Relaxed structures: P42/mnm IrO2(100) on P4/mmm NbRu(101)

1 cell of IrO2(100) on 1 of NbRu(101), with [001] along [010]; the film is strained by +2.0% and −3.8% in the plane and +0.9% along its normal. The learned potential PET-MAD placed the film on the substrate, for up to three pairs of terminations. DFT then relaxed up to 6 Å on each side of the interface, with the rest of the substrate held and the rest of the film rigid, and the same atoms of each slab alone.

The interface (6 Ir, 6 Nb, 12 O and 6 Ru atoms), relaxed in r2SCAN+rVV10:
30
Lattice="3.0387 0 0 0 4.559 0 0 0 40.32" pbc="T T F"
Nb 0.001 3.106 7.216
Ru 1.526 0.832 7.448
Ru 1.518 3.11 9.432
Nb 0.002 0.823 9.519
Ru 1.519 0.763 11.764
Nb 0 3.042 11.764
Ru 1.532 3.011 13.853
Nb 3.036 0.676 14.136
Nb 0.065 2.482 16.133
Ru 1.568 0.11 16.473
Ru 1.569 2.349 18.34
Nb 0.052 0.323 18.696
O 1.578 3.805 19.811
Ir 0.063 2.58 20.689
O 1.582 1.671 21.548
O 0.061 3.974 22.202
Ir 1.581 0.361 23.032
O 0.062 1.31 23.875
O 1.582 3.59 24.444
Ir 0.063 2.659 25.285
O 1.582 1.732 26.136
O 0.064 4.013 26.704
Ir 1.583 0.387 27.549
O 0.063 1.302 28.424
O 1.581 3.582 28.947
Ir 0.062 2.668 29.825
O 1.581 1.761 30.709
O 0.058 4.028 31.22
Ir 1.578 0.418 32.088
O 0.059 0.927 33.151

The strained slab of P42/mnm IrO2(100) alone (6 Ir and 12 O atoms), relaxed in r2SCAN+rVV10:
18
Lattice="3.0387 0 0 0 4.559 0 0 0 26.88" pbc="T T F"
O 1.591 3.425 6.839
Ir 0.071 2.697 7.766
O 1.591 1.662 8.555
O 0.071 3.922 9.277
Ir 1.591 0.389 10.027
O 0.071 1.333 10.879
O 1.591 3.6 11.469
Ir 0.072 2.669 12.312
O 1.591 1.737 13.158
O 0.073 4.017 13.727
Ir 1.592 0.391 14.571
O 0.072 1.306 15.446
O 1.59 3.587 15.969
Ir 0.071 2.672 16.847
O 1.589 1.765 17.732
O 0.067 4.032 18.242
Ir 1.587 0.423 19.111
O 0.068 0.931 20.173
